Relaxed point defects in ZnTiO3 (R3c)

Each is one defect in a periodic cell, named by the atoms that it adds and removes. Nearby atoms may have rearranged, and its site needn't be the most stable one. Unless it was free, the lattice is the bulk crystal's, which may come from another functional.

O in place of one Ti atom (O49Ti15Zn16, charge +2), loosely relaxed in r2SCAN:
80
Lattice="-5.083 -8.8041 0 -10.1661 0 0 -5.083 -2.9347 -9.167" pbc="T T T"
O -10.087 -11.549 -8.69
O -10.692 -10.404 -8.289
O -15.9 -10.227 -8.27
O -13.674 -8.68 -8.281
O -8.627 -8.666 -8.286
O -11.054 -7.594 -8.285
O -16.145 -7.543 -8.287
O -13.353 -5.774 -8.314
O -8.312 -5.842 -8.257
O -11.262 -4.221 -8.296
O -8.524 -3.126 -8.3
O -6.204 -4.462 -8.229
O -13.921 -2.892 -8.247
Zn -10.204 -5.846 -7.657
Zn -15.222 -5.892 -7.597
Zn -12.768 -10.301 -7.511
Zn -17.743 -10.174 -7.521
Ti -15.243 -8.803 -6.863
Ti -10.088 -8.728 -6.816
Ti -12.673 -4.506 -6.816
Ti -7.624 -4.43 -6.834
O -11.798 -9.042 -6.072
O -14.268 -10.139 -5.987
O -9.181 -10.104 -5.958
O -16.883 -8.989 -5.989
O -14.58 -7.262 -6.038
O -9.473 -7.266 -5.961
O -11.726 -5.794 -5.985
O -14.367 -4.579 -6.041
O -9.342 -4.602 -6.025
O -12.096 -2.89 -6.044
O -6.945 -2.892 -6.024
O -6.661 -5.737 -5.918
Zn -12.712 -7.405 -5.276
Zn -10.194 -2.934 -5.305
Zn -5.067 -2.929 -5.273
Zn -7.586 -7.35 -5.229
Ti -15.242 -5.878 -4.566
Ti -10.132 -5.848 -4.559
Ti -12.686 -1.468 -4.56
Ti -7.638 -1.475 -4.563
O -13.559 -6.028 -3.763
O -13.369 -8.752 -3.729
O -8.297 -8.744 -3.73
O -11.135 -7.205 -3.726
O -6.042 -7.218 -3.695
O -8.511 -6.035 -3.693
O -10.834 -4.351 -3.719
O -5.7 -4.356 -3.691
O -8.585 -2.843 -3.743
O -3.519 -2.777 -3.69
O -11.028 -1.657 -3.72
O -5.991 -1.66 -3.685
Zn -10.174 -8.807 -3.017
Zn -12.713 -4.383 -2.995
Zn -7.582 -4.402 -2.996
Zn -15.25 -8.798 -2.692
Ti -12.692 -7.308 -2.32
Ti -7.651 -7.343 -2.278
Ti -10.15 -2.943 -2.301
Ti -5.071 -2.91 -2.273
O -14.337 -7.382 -1.563
O -6.747 -8.681 -1.52
O -9.44 -1.48 -1.53
O -11.763 -8.662 -1.377
O -9.316 -7.532 -1.409
O -12.046 -5.795 -1.409
O -6.958 -5.819 -1.386
O -9.166 -4.266 -1.388
O -4.087 -4.251 -1.396
O -11.83 -3.121 -1.411
O -6.707 -3.145 -1.402
O -4.415 -1.417 -1.379
Zn -5.06 -5.86 -0.756
Zn -7.661 -1.488 -0.754
Zn -10.171 -5.864 -0.723
Zn -2.447 -1.423 -0.637
Ti -10.185 -8.799 -0.018
Ti -12.701 -4.386 -0.012
Ti -7.634 -4.419 -0.014

O in place of one Ti atom (O49Ti15Zn16, charge -2), loosely relaxed in r2SCAN:
80
Lattice="-5.083 -8.8041 0 -10.1661 0 0 -5.083 -2.9347 -9.167" pbc="T T T"
Ti -7.665 -7.29 -9.165
O -15.877 -10.205 -8.29
O -10.644 -10.226 -8.277
O -13.647 -8.675 -8.265
O -8.602 -8.64 -8.264
O -16.164 -7.557 -8.284
O -11.084 -7.572 -8.254
O -13.351 -5.785 -8.312
O -11.262 -4.178 -8.31
O -8.563 -3.104 -8.272
O -13.622 -2.905 -8.286
O -8.445 -5.911 -8.247
O -6.341 -4.589 -8.241
O -4.952 -2.789 -8.199
Zn -15.214 -5.88 -7.679
Zn -12.656 -10.317 -7.574
Zn -17.724 -10.158 -7.556
Zn -10.282 -5.82 -7.607
Ti -15.218 -8.795 -6.887
Ti -7.575 -4.479 -6.914
Ti -12.72 -4.393 -6.851
Ti -10.112 -8.762 -6.829
O -14.27 -10.128 -5.993
O -9.178 -10.111 -5.952
O -16.867 -9.004 -5.992
O -11.798 -9.026 -6.024
O -14.589 -7.264 -6.031
O -11.76 -5.738 -6.027
O -14.376 -4.566 -6.047
O -9.351 -4.635 -6.033
O -12.054 -2.888 -5.966
O -6.982 -2.893 -6.023
O -9.493 -7.291 -5.947
O -6.682 -5.747 -5.869
Zn -12.705 -7.364 -5.299
Zn -7.616 -7.371 -5.264
Zn -10.148 -2.95 -5.343
Zn -5.106 -2.927 -5.332
Ti -5.109 -5.889 -4.574
Ti -10.135 -5.828 -4.607
Ti -7.644 -1.484 -4.581
Ti -12.689 -1.469 -4.544
O -11.145 -7.195 -3.772
O -13.578 -6.034 -3.786
O -8.608 -2.854 -3.755
O -13.357 -8.785 -3.733
O -8.31 -8.733 -3.732
O -6.047 -7.194 -3.678
O -8.539 -6.03 -3.685
O -10.841 -4.358 -3.718
O -5.71 -4.345 -3.695
O -3.522 -2.786 -3.687
O -5.988 -1.675 -3.697
O -11.075 -1.647 -3.681
Zn -10.192 -8.798 -3.044
Zn -12.721 -4.408 -3.003
Zn -7.587 -4.402 -3.006
Zn -15.244 -8.811 -2.692
Ti -12.682 -7.311 -2.336
Ti -7.634 -7.334 -2.286
Ti -10.161 -2.953 -2.304
Ti -5.071 -2.922 -2.26
O -14.275 -7.436 -1.572
O -11.686 -8.67 -1.452
O -6.749 -8.642 -1.499
O -9.457 -1.53 -1.515
O -9.295 -7.51 -1.41
O -12.048 -5.809 -1.424
O -6.951 -5.794 -1.391
O -9.171 -4.287 -1.392
O -4.124 -4.291 -1.403
O -11.834 -3.163 -1.421
O -6.711 -3.097 -1.388
O -4.376 -1.438 -1.371
Zn -5.058 -5.993 -0.732
Zn -10.195 -5.858 -0.726
Zn -7.719 -1.367 -0.714
Zn -2.393 -1.423 -0.698
Ti -10.148 -8.789 -0.034
Ti -7.613 -4.405 -0.021

O in place of one Ti atom (O49Ti15Zn16, charge -4), loosely relaxed in r2SCAN:
80
Lattice="-5.083 -8.8041 0 -10.1661 0 0 -5.083 -2.9347 -9.167" pbc="T T T"
O -11.183 -9.983 -8.516
O -15.896 -10.241 -8.284
O -8.649 -8.689 -8.344
O -13.733 -8.623 -8.316
O -16.188 -7.544 -8.276
O -11.107 -7.487 -8.264
O -13.355 -5.844 -8.282
O -11.031 -4.313 -8.252
O -8.546 -3.159 -8.266
O -8.331 -5.919 -8.246
O -6.229 -4.446 -8.205
O -13.294 -3.222 -8.227
O -10.255 -10.692 -7.664
Zn -17.845 -10.268 -7.705
Zn -15.208 -5.847 -7.67
Zn -12.899 -10.293 -7.566
Zn -10.167 -5.921 -7.519
Ti -10.228 -8.913 -7.003
Ti -15.286 -8.782 -6.895
Ti -7.524 -4.451 -6.912
Ti -12.713 -4.321 -6.898
O -14.284 -10.131 -6.009
O -16.87 -8.991 -5.998
O -11.837 -9.044 -6.001
O -9.533 -7.356 -6.013
O -14.588 -7.282 -6.022
O -11.71 -5.761 -6
O -9.274 -4.653 -5.994
O -14.367 -4.579 -5.995
O -6.663 -5.777 -5.885
O -12.008 -2.919 -5.872
O -7.011 -2.922 -5.942
O -9.073 -10.075 -5.825
Zn -5.082 -2.891 -5.444
Zn -7.693 -7.385 -5.325
Zn -12.696 -7.343 -5.349
Zn -10.115 -2.98 -5.316
Ti -10.166 -5.888 -4.666
Ti -5.099 -5.876 -4.583
Ti -12.701 -1.494 -4.565
Ti -7.619 -1.475 -4.58
O -13.57 -6.056 -3.758
O -8.602 -2.848 -3.752
O -13.357 -8.793 -3.71
O -8.266 -8.724 -3.709
O -11.139 -7.236 -3.743
O -6.007 -7.187 -3.666
O -8.54 -6.078 -3.728
O -10.815 -4.4 -3.708
O -5.718 -4.349 -3.682
O -11.041 -1.654 -3.679
O -5.973 -1.668 -3.695
O -3.507 -2.795 -3.641
Zn -10.139 -8.808 -3.032
Zn -12.694 -4.419 -3.043
Zn -7.622 -4.435 -3.049
Zn -15.237 -8.82 -2.717
Ti -12.661 -7.344 -2.333
Ti -7.631 -7.349 -2.316
Ti -10.17 -2.949 -2.327
Ti -5.078 -2.918 -2.273
O -6.726 -8.649 -1.523
O -14.243 -7.473 -1.525
O -6.974 -5.752 -1.463
O -9.472 -1.539 -1.513
O -11.664 -8.696 -1.433
O -9.261 -7.524 -1.403
O -12.02 -5.829 -1.429
O -9.179 -4.28 -1.427
O -4.131 -4.295 -1.407
O -11.837 -3.163 -1.406
O -6.72 -3.051 -1.39
O -4.349 -1.442 -1.393
Zn -5.086 -5.985 -0.863
Zn -10.155 -5.879 -0.732
Zn -7.757 -1.358 -0.676
Zn -2.342 -1.402 -0.654
Ti -7.607 -4.377 -0.034
Ti -2.576 -4.381 -0.03
Ti -5.086 -0.066 -0.005

O in place of one Ti atom (O49Ti15Zn16, charge -6), loosely relaxed in r2SCAN:
80
Lattice="-5.083 -8.8041 0 -10.1661 0 0 -5.083 -2.9347 -9.167" pbc="T T T"
Ti -12.4 -7.659 -9.124
Zn -15.149 -5.905 -8.597
O -11.597 -9.367 -8.514
O -13.368 -3.391 -8.433
O -15.964 -10.243 -8.297
O -13.894 -8.583 -8.29
O -16.229 -7.501 -8.282
O -8.242 -5.827 -8.275
O -6.106 -4.362 -8.266
O -8.531 -3.161 -8.321
O -8.526 -8.656 -8.154
O -10.878 -7.244 -8.18
O -13.263 -5.985 -8.226
O -11.042 -4.231 -8.242
Zn -17.903 -10.42 -7.695
O -9.969 -10.684 -7.514
Zn -12.931 -10.321 -7.549
Zn -10.047 -5.707 -7.468
Ti -10.308 -8.863 -7.137
Ti -12.816 -4.513 -7.023
Ti -15.295 -8.664 -6.893
Ti -7.478 -4.459 -6.923
O -14.3 -10.113 -6.021
O -16.872 -8.937 -5.954
O -9.536 -7.213 -5.977
O -14.345 -4.549 -5.956
O -9.228 -4.524 -6.004
O -6.989 -2.877 -5.996
O -12.168 -2.803 -6.038
O -11.825 -8.958 -5.903
O -14.584 -7.291 -5.916
O -11.733 -5.659 -5.937
O -6.689 -5.732 -5.865
Zn -5.019 -2.796 -5.744
O -9.225 -9.804 -5.535
Zn -10.251 -2.913 -5.386
Zn -7.704 -7.376 -5.292
Zn -12.686 -7.289 -5.302
Ti -10.143 -5.912 -4.651
Ti -7.698 -10.269 -4.642
Ti -12.675 -10.239 -4.605
Ti -5.098 -5.829 -4.614
O -10.824 -4.319 -3.752
O -13.369 -8.763 -3.685
O -11.112 -7.19 -3.696
O -6.008 -7.152 -3.659
O -13.579 -6.052 -3.712
O -8.545 -6.024 -3.717
O -5.704 -4.33 -3.687
O -8.578 -2.798 -3.73
O -11.035 -1.629 -3.726
O -8.183 -8.663 -3.581
O -3.474 -2.782 -3.643
O -6.03 -1.656 -3.643
Zn -10.116 -8.816 -3.066
Zn -12.678 -4.405 -3.028
Zn -7.623 -4.364 -3.036
Zn -15.26 -8.806 -2.939
Ti -10.182 -2.929 -2.391
Ti -12.758 -7.327 -2.29
Ti -7.586 -7.318 -2.272
Ti -5.054 -2.972 -2.314
O -7.075 -5.667 -1.602
O -11.655 -8.665 -1.456
O -9.483 -1.499 -1.457
O -6.63 -8.616 -1.377
O -14.249 -7.574 -1.42
O -9.228 -7.478 -1.371
O -12.042 -5.796 -1.406
O -9.272 -4.193 -1.357
O -4.028 -4.191 -1.413
O -11.774 -3.082 -1.396
O -6.67 -3.128 -1.365
O -4.397 -1.397 -1.446
Zn -7.602 -1.494 -0.835
Zn -10.171 -5.848 -0.722
Zn -2.51 -1.431 -0.717
Ti -10.196 -8.797 -0.027
Zn -5.093 -8.653 -0.021
Ti -2.7 -4.46 -0.03

O in place of one Ti atom (O49Ti15Zn16, charge +1, atomic moments summing to 0.9 μB), loosely relaxed in r2SCAN:
80
Lattice="-5.083 -8.8041 0 -10.1661 0 0 -5.083 -2.9347 -9.167" pbc="T T T"
O -10.089 -11.534 -8.638
O -10.711 -10.367 -8.27
O -15.894 -10.215 -8.264
O -13.673 -8.664 -8.276
O -8.628 -8.646 -8.293
O -11.048 -7.571 -8.283
O -16.151 -7.548 -8.272
O -13.336 -5.769 -8.321
O -6.262 -4.566 -8.284
O -11.256 -4.222 -8.291
O -8.551 -3.143 -8.269
O -13.882 -2.863 -8.254
O -8.284 -5.836 -8.246
Zn -10.195 -5.841 -7.66
Zn -15.194 -5.923 -7.589
Zn -12.787 -10.305 -7.521
Zn -17.735 -10.149 -7.512
Ti -15.235 -8.799 -6.861
Ti -10.093 -8.732 -6.832
Ti -12.675 -4.495 -6.829
Ti -7.679 -4.435 -6.787
O -11.794 -9.053 -6.078
O -12.097 -2.88 -6.054
O -14.266 -10.135 -5.982
O -9.182 -10.098 -5.962
O -16.868 -8.989 -5.974
O -14.575 -7.275 -6.018
O -9.478 -7.268 -5.959
O -11.733 -5.783 -5.989
O -14.368 -4.584 -6.043
O -9.359 -4.608 -6
O -6.942 -2.919 -6.034
O -6.67 -5.733 -5.915
Zn -12.703 -7.418 -5.283
Zn -10.209 -2.922 -5.309
Zn -5.066 -2.928 -5.277
Zn -7.589 -7.352 -5.229
Ti -7.622 -10.258 -4.551
Ti -15.232 -5.87 -4.572
Ti -10.15 -5.86 -4.554
Ti -7.637 -1.478 -4.562
O -13.57 -6.035 -3.763
O -8.589 -2.851 -3.755
O -13.35 -8.774 -3.718
O -8.308 -8.739 -3.723
O -11.141 -7.215 -3.734
O -6.038 -7.22 -3.687
O -8.523 -6.036 -3.684
O -10.837 -4.354 -3.712
O -5.703 -4.359 -3.693
O -3.521 -2.784 -3.697
O -11.059 -1.659 -3.71
O -5.985 -1.669 -3.695
Zn -10.181 -8.81 -3.007
Zn -12.717 -4.394 -2.999
Zn -7.583 -4.4 -3
Zn -15.245 -8.788 -2.708
Ti -12.681 -7.313 -2.307
Ti -7.646 -7.339 -2.269
Ti -10.162 -2.947 -2.315
Ti -5.063 -2.908 -2.277
O -14.316 -7.369 -1.575
O -9.426 -1.474 -1.552
O -6.753 -8.672 -1.517
O -11.739 -8.671 -1.384
O -9.303 -7.527 -1.397
O -12.035 -5.803 -1.406
O -6.954 -5.809 -1.38
O -9.166 -4.25 -1.386
O -4.074 -4.232 -1.396
O -11.806 -3.134 -1.404
O -6.7 -3.146 -1.405
O -4.431 -1.418 -1.377
Zn -5.052 -5.854 -0.779
Zn -7.65 -1.486 -0.78
Zn -10.165 -5.859 -0.721
Zn -2.481 -1.422 -0.714
Ti -10.181 -8.788 -0.006
Ti -12.69 -4.387 -0.019
Ti -7.616 -4.423 -0.015

O in place of one Ti atom (O49Ti15Zn16, charge -1, atomic moments summing to 0.9 μB), loosely relaxed in r2SCAN:
80
Lattice="-5.083 -8.8041 0 -10.1661 0 0 -5.083 -2.9347 -9.167" pbc="T T T"
O -10.036 -11.536 -8.628
O -10.671 -10.336 -8.269
O -15.902 -10.208 -8.284
O -13.662 -8.679 -8.266
O -8.623 -8.658 -8.283
O -11.069 -7.571 -8.261
O -16.16 -7.548 -8.272
O -13.352 -5.785 -8.311
O -11.285 -4.194 -8.312
O -8.579 -3.117 -8.261
O -13.804 -2.857 -8.265
O -8.389 -5.894 -8.248
O -6.291 -4.507 -8.214
Zn -15.219 -5.872 -7.677
Zn -10.247 -5.812 -7.633
Zn -12.726 -10.324 -7.538
Zn -17.73 -10.154 -7.52
Ti -15.23 -8.786 -6.874
Ti -7.582 -4.462 -6.868
Ti -10.095 -8.742 -6.823
Ti -12.708 -4.467 -6.836
O -11.792 -9.038 -6.056
O -14.273 -10.132 -5.989
O -9.185 -10.11 -5.955
O -16.873 -8.994 -5.979
O -14.586 -7.273 -6.019
O -11.752 -5.763 -6.009
O -14.382 -4.57 -6.049
O -9.348 -4.631 -6.03
O -12.084 -2.887 -6.029
O -6.967 -2.895 -6.013
O -9.487 -7.288 -5.947
O -6.678 -5.746 -5.876
Zn -12.703 -7.392 -5.289
Zn -10.177 -2.946 -5.339
Zn -5.093 -2.929 -5.284
Zn -7.604 -7.357 -5.236
Ti -5.095 -5.892 -4.57
Ti -10.13 -5.827 -4.577
Ti -7.643 -1.483 -4.572
Ti -12.684 -1.467 -4.545
O -11.136 -7.2 -3.764
O -13.57 -6.034 -3.781
O -13.354 -8.779 -3.728
O -8.303 -8.742 -3.724
O -6.048 -7.195 -3.671
O -8.535 -6.03 -3.679
O -10.841 -4.352 -3.723
O -5.704 -4.352 -3.691
O -8.601 -2.845 -3.744
O -3.522 -2.787 -3.691
O -11.067 -1.657 -3.693
O -5.988 -1.666 -3.687
Zn -10.185 -8.794 -3.022
Zn -12.707 -4.402 -3.004
Zn -7.583 -4.406 -3.006
Zn -15.237 -8.805 -2.696
Ti -12.686 -7.304 -2.329
Ti -7.632 -7.346 -2.274
Ti -10.156 -2.947 -2.292
Ti -5.057 -2.912 -2.266
O -14.288 -7.404 -1.566
O -6.744 -8.656 -1.494
O -9.441 -1.518 -1.503
O -11.716 -8.669 -1.426
O -9.3 -7.527 -1.401
O -12.041 -5.803 -1.42
O -6.948 -5.816 -1.368
O -9.161 -4.284 -1.388
O -4.094 -4.268 -1.407
O -11.817 -3.142 -1.397
O -6.702 -3.133 -1.398
O -4.394 -1.435 -1.363
Zn -5.047 -5.916 -0.757
Zn -7.656 -1.447 -0.77
Zn -10.182 -5.862 -0.732
Zn -2.414 -1.419 -0.653
Ti -10.168 -8.783 -0.021
Ti -7.616 -4.425 -0.016
Ti -2.554 -4.364 -0.005

O in place of one Ti atom (O49Ti15Zn16, charge -3, atomic moments summing to 0.9 μB), loosely relaxed in r2SCAN:
80
Lattice="-5.083 -8.8041 0 -10.1661 0 0 -5.083 -2.9347 -9.167" pbc="T T T"
O -11.138 -10.111 -8.49
O -15.868 -10.23 -8.298
O -8.657 -8.715 -8.331
O -13.706 -8.638 -8.301
O -16.181 -7.545 -8.276
O -11.084 -7.52 -8.278
O -13.349 -5.836 -8.288
O -11.084 -4.281 -8.276
O -8.552 -3.158 -8.268
O -8.353 -5.934 -8.239
O -6.245 -4.459 -8.216
O -13.359 -3.169 -8.222
O -10.236 -10.825 -7.782
Zn -17.768 -10.256 -7.677
Zn -15.207 -5.849 -7.686
Zn -12.901 -10.301 -7.525
Zn -10.205 -5.889 -7.543
Ti -10.128 -8.86 -6.926
Ti -15.279 -8.774 -6.897
Ti -7.524 -4.459 -6.916
Ti -12.735 -4.32 -6.89
O -14.291 -10.126 -5.994
O -11.805 -9.061 -6.045
O -16.896 -9.003 -6.021
O -9.517 -7.368 -6.018
O -14.582 -7.288 -6.02
O -11.718 -5.754 -6.018
O -9.291 -4.659 -6.004
O -14.368 -4.577 -6.004
O -6.998 -2.912 -5.966
O -6.654 -5.777 -5.896
O -12.018 -2.904 -5.89
O -9.143 -10.083 -5.826
Zn -12.681 -7.357 -5.354
Zn -7.662 -7.368 -5.289
Zn -10.12 -2.98 -5.335
Zn -5.096 -2.924 -5.345
Ti -5.094 -5.887 -4.584
Ti -10.178 -5.842 -4.642
Ti -12.684 -1.494 -4.552
Ti -7.629 -1.479 -4.577
O -11.142 -7.227 -3.773
O -13.575 -6.053 -3.758
O -8.609 -2.847 -3.752
O -13.357 -8.787 -3.726
O -8.273 -8.728 -3.723
O -6.018 -7.195 -3.68
O -8.545 -6.064 -3.734
O -10.836 -4.387 -3.707
O -5.715 -4.35 -3.688
O -3.513 -2.792 -3.655
O -5.981 -1.666 -3.692
O -11.052 -1.649 -3.672
Zn -10.152 -8.794 -3.05
Zn -12.71 -4.412 -3.022
Zn -7.611 -4.432 -3.039
Zn -15.235 -8.808 -2.702
Ti -12.671 -7.336 -2.334
Ti -7.637 -7.344 -2.313
Ti -10.162 -2.949 -2.311
Ti -5.086 -2.905 -2.265
O -6.727 -8.642 -1.524
O -14.255 -7.46 -1.521
O -9.473 -1.531 -1.508
O -11.673 -8.689 -1.445
O -9.271 -7.525 -1.418
O -12.028 -5.826 -1.428
O -6.954 -5.774 -1.444
O -9.169 -4.285 -1.42
O -4.115 -4.281 -1.41
O -11.831 -3.162 -1.392
O -6.72 -3.062 -1.39
O -4.349 -1.438 -1.395
Zn -5.068 -5.944 -0.839
Zn -10.16 -5.878 -0.736
Zn -2.346 -1.401 -0.657
Zn -7.757 -1.337 -0.65
Ti -7.598 -4.385 -0.028
Ti -2.57 -4.379 -0.03
Ti -5.078 -0.05 -0.025

O in place of one Ti atom (O49Ti15Zn16, charge -5, atomic moments summing to 0.9 μB), loosely relaxed in r2SCAN:
80
Lattice="-5.083 -8.8041 0 -10.1661 0 0 -5.083 -2.9347 -9.167" pbc="T T T"
O -11.436 -9.532 -8.582
Zn -15.194 -5.875 -8.593
O -15.879 -10.214 -8.308
O -13.783 -8.555 -8.292
O -16.203 -7.524 -8.3
O -13.296 -5.861 -8.286
O -8.268 -5.869 -8.271
O -6.143 -4.341 -8.285
O -11.074 -4.227 -8.281
O -13.41 -3.217 -8.318
O -8.534 -3.16 -8.31
O -8.561 -8.711 -8.186
O -10.992 -7.28 -8.169
Zn -17.753 -10.335 -7.599
Zn -12.883 -10.316 -7.564
Zn -10.098 -5.731 -7.494
O -10.274 -10.722 -7.403
Ti -10.289 -8.856 -7.119
Ti -12.838 -4.443 -6.971
Ti -15.251 -8.648 -6.903
Ti -7.488 -4.469 -6.915
O -14.271 -10.1 -6.031
O -16.83 -8.94 -5.984
O -9.56 -7.243 -5.993
O -11.751 -5.647 -5.951
O -9.248 -4.57 -6.02
O -12.074 -2.827 -5.993
O -11.827 -8.972 -5.928
O -14.555 -7.267 -5.93
O -6.68 -5.755 -5.878
O -14.359 -4.509 -5.934
O -7.051 -2.933 -5.941
O -9.103 -9.891 -5.72
Zn -5.088 -2.797 -5.481
Zn -10.177 -2.931 -5.392
Zn -7.719 -7.391 -5.333
Zn -12.661 -7.29 -5.306
Ti -10.154 -5.902 -4.657
Ti -12.698 -10.229 -4.614
Ti -5.096 -5.845 -4.62
Ti -12.719 -1.483 -4.613
O -13.368 -8.773 -3.682
O -11.132 -7.19 -3.712
O -6.019 -7.156 -3.669
O -13.59 -6.053 -3.707
O -8.545 -6.038 -3.737
O -10.811 -4.335 -3.73
O -5.707 -4.32 -3.695
O -8.591 -2.795 -3.724
O -3.469 -2.781 -3.657
O -5.978 -1.661 -3.72
O -11.021 -1.615 -3.706
O -8.216 -8.685 -3.647
Zn -10.135 -8.8 -3.055
Zn -7.624 -4.38 -3.078
Zn -12.67 -4.414 -3.026
Zn -15.252 -8.793 -2.904
Ti -10.162 -2.928 -2.373
Ti -12.766 -7.33 -2.284
Ti -7.584 -7.319 -2.303
Ti -5.061 -2.969 -2.299
O -7.084 -5.671 -1.58
O -11.664 -8.663 -1.452
O -4.392 -1.399 -1.451
O -6.654 -8.635 -1.423
O -14.269 -7.589 -1.428
O -9.231 -7.487 -1.404
O -12.048 -5.805 -1.407
O -4.036 -4.19 -1.41
O -11.764 -3.102 -1.389
O -6.686 -3.095 -1.383
O -9.479 -1.513 -1.412
O -9.242 -4.203 -1.35
Zn -10.167 -5.858 -0.737
Zn -7.619 -1.443 -0.725
Zn -2.503 -1.444 -0.716
Ti -10.173 -8.803 -0.037
Zn -5.101 -8.62 -0.011
Ti -7.387 -4.611 -0.034
Ti -2.707 -4.478 -0.035

Zn in place of one O atom (O47Ti16Zn17, charge +2), loosely relaxed in r2SCAN:
80
Lattice="-5.083 -8.8041 0 -10.1661 0 0 -5.083 -2.9347 -9.167" pbc="T T T"
Ti -15.233 -11.698 -9.128
Ti -12.758 -7.292 -9.139
Ti -7.634 -7.349 -9.11
O -13.709 -8.674 -8.268
O -11.205 -4.22 -8.272
O -6.044 -4.218 -8.306
O -13.752 -3.095 -8.25
O -15.916 -10.212 -8.249
Zn -12.467 -10.184 -8.246
O -8.675 -8.668 -8.246
O -16.173 -7.536 -8.249
O -11.094 -7.533 -8.213
O -13.392 -5.825 -8.232
O -8.287 -5.803 -8.239
O -8.512 -3.072 -8.244
Zn -17.809 -10.27 -7.622
Zn -15.305 -5.857 -7.585
Zn -10.198 -5.805 -7.608
Zn -5.438 -2.38 -7.354
Ti -15.206 -8.837 -6.862
Ti -7.658 -4.381 -6.851
Ti -10.219 -8.624 -6.771
Ti -12.745 -4.382 -6.846
O -9.302 -10.164 -6.022
O -16.897 -9.025 -5.96
O -14.624 -7.3 -5.953
O -11.72 -5.694 -5.968
O -6.637 -5.694 -5.979
O -9.268 -4.551 -5.965
O -12.105 -2.87 -5.979
O -14.296 -10.089 -5.874
O -11.774 -8.933 -5.874
O -9.458 -7.194 -5.924
O -14.375 -4.576 -5.936
O -6.86 -2.912 -5.93
Zn -12.736 -7.29 -5.297
Zn -7.563 -7.33 -5.343
Zn -10.206 -2.919 -5.346
Zn -5.046 -2.994 -4.947
Ti -7.649 -10.253 -4.576
Ti -5.089 -5.85 -4.572
Ti -7.614 -1.485 -4.606
Ti -10.161 -5.867 -4.549
O -8.32 -8.765 -3.7
O -13.325 -8.745 -3.672
O -6.113 -7.202 -3.719
O -13.626 -6.072 -3.683
O -10.847 -4.343 -3.676
O -8.616 -2.8 -3.724
O -11.101 -1.68 -3.682
O -11.139 -7.158 -3.647
O -8.532 -6.037 -3.625
O -5.738 -4.406 -3.585
O -3.519 -2.786 -3.619
O -6.011 -1.683 -3.596
Zn -15.236 -8.813 -3.54
Zn -10.188 -8.809 -2.989
Zn -12.744 -4.428 -2.961
Zn -7.634 -4.364 -2.999
Ti -10.205 -3.044 -2.35
Ti -12.695 -7.341 -2.292
Ti -7.639 -7.31 -2.32
Ti -5.07 -2.926 -2.181
O -9.363 -1.519 -1.481
O -6.654 -8.71 -1.424
O -11.717 -8.63 -1.378
O -14.375 -7.518 -1.383
O -9.249 -7.539 -1.373
O -12.085 -5.818 -1.376
O -9.171 -4.287 -1.397
O -11.771 -3.131 -1.365
O -6.956 -5.926 -1.278
O -4.088 -4.252 -1.34
O -6.724 -3.186 -1.339
O -4.444 -1.422 -1.321
Zn -10.195 -5.876 -0.713
Zn -5.056 -5.865 -0.659
Zn -7.513 -1.478 -0.697
Zn -2.559 -1.504 -0.671
Ti -10.098 -0.198 -0.485

Zn in place of one O atom (O47Ti16Zn17, charge +4), loosely relaxed in r2SCAN:
80
Lattice="-5.083 -8.8041 0 -10.1661 0 0 -5.083 -2.9347 -9.167" pbc="T T T"
Ti -7.645 -7.355 -9.15
Ti -15.236 -11.675 -9.138
Ti -12.748 -7.354 -9.122
O -6.009 -4.191 -8.374
O -13.718 -3.051 -8.359
O -8.728 -8.7 -8.292
O -11.19 -4.22 -8.254
O -15.909 -10.193 -8.25
O -13.739 -8.648 -8.25
O -11.07 -7.591 -8.229
O -16.2 -7.533 -8.247
O -13.366 -5.815 -8.244
O -8.287 -5.804 -8.244
O -8.524 -3.082 -8.234
Zn -10.208 -5.838 -7.675
Zn -17.795 -10.266 -7.648
Zn -15.278 -5.884 -7.647
Zn -12.923 -10.232 -7.412
Zn -5.096 -2.985 -7.109
Ti -15.319 -8.756 -6.858
Ti -7.712 -4.448 -6.87
Ti -10.128 -8.612 -6.797
Ti -12.653 -4.434 -6.842
O -9.344 -10.216 -6.106
O -11.819 -9.028 -6.075
O -6.876 -2.844 -6.069
O -16.953 -8.991 -5.974
O -14.636 -7.264 -5.965
O -11.716 -5.739 -5.962
O -6.633 -5.666 -5.998
O -9.287 -4.58 -5.954
O -14.384 -4.492 -5.995
O -12.103 -2.869 -5.995
O -14.325 -10.074 -5.912
O -9.462 -7.232 -5.894
Zn -12.731 -7.36 -5.341
Zn -10.207 -2.917 -5.349
Zn -7.567 -7.287 -5.249
Zn -5.112 -2.881 -4.8
Ti -7.624 -10.26 -4.564
Ti -5.077 -5.816 -4.586
Ti -10.158 -5.86 -4.531
Ti -7.637 -1.478 -4.545
O -8.598 -2.828 -3.759
O -8.291 -8.762 -3.697
O -13.336 -8.721 -3.727
O -11.157 -7.177 -3.673
O -6.105 -7.149 -3.713
O -13.627 -6.046 -3.702
O -10.861 -4.341 -3.674
O -11.08 -1.666 -3.697
O -8.542 -6.044 -3.624
O -5.735 -4.364 -3.594
O -3.519 -2.746 -3.605
O -6.037 -1.617 -3.561
Zn -15.254 -8.77 -3.513
Zn -10.146 -8.769 -2.971
Zn -12.762 -4.407 -3.004
Zn -7.621 -4.387 -2.972
Ti -10.216 -3.067 -2.352
Ti -12.662 -7.321 -2.313
Ti -7.627 -7.308 -2.271
Ti -5.075 -2.888 -2.137
O -9.323 -1.508 -1.563
O -6.618 -8.676 -1.412
O -11.73 -8.619 -1.374
O -14.387 -7.502 -1.434
O -9.26 -7.535 -1.383
O -12.081 -5.809 -1.376
O -9.169 -4.279 -1.397
O -4.053 -4.222 -1.359
O -6.944 -5.878 -1.306
O -6.701 -3.181 -1.319
O -11.762 -3.115 -1.347
O -4.43 -1.398 -1.299
Zn -5.043 -5.814 -0.838
Zn -10.182 -5.877 -0.717
Zn -7.49 -1.491 -0.683
Zn -2.539 -1.454 -0.691
Ti -10.028 -0.221 -0.567
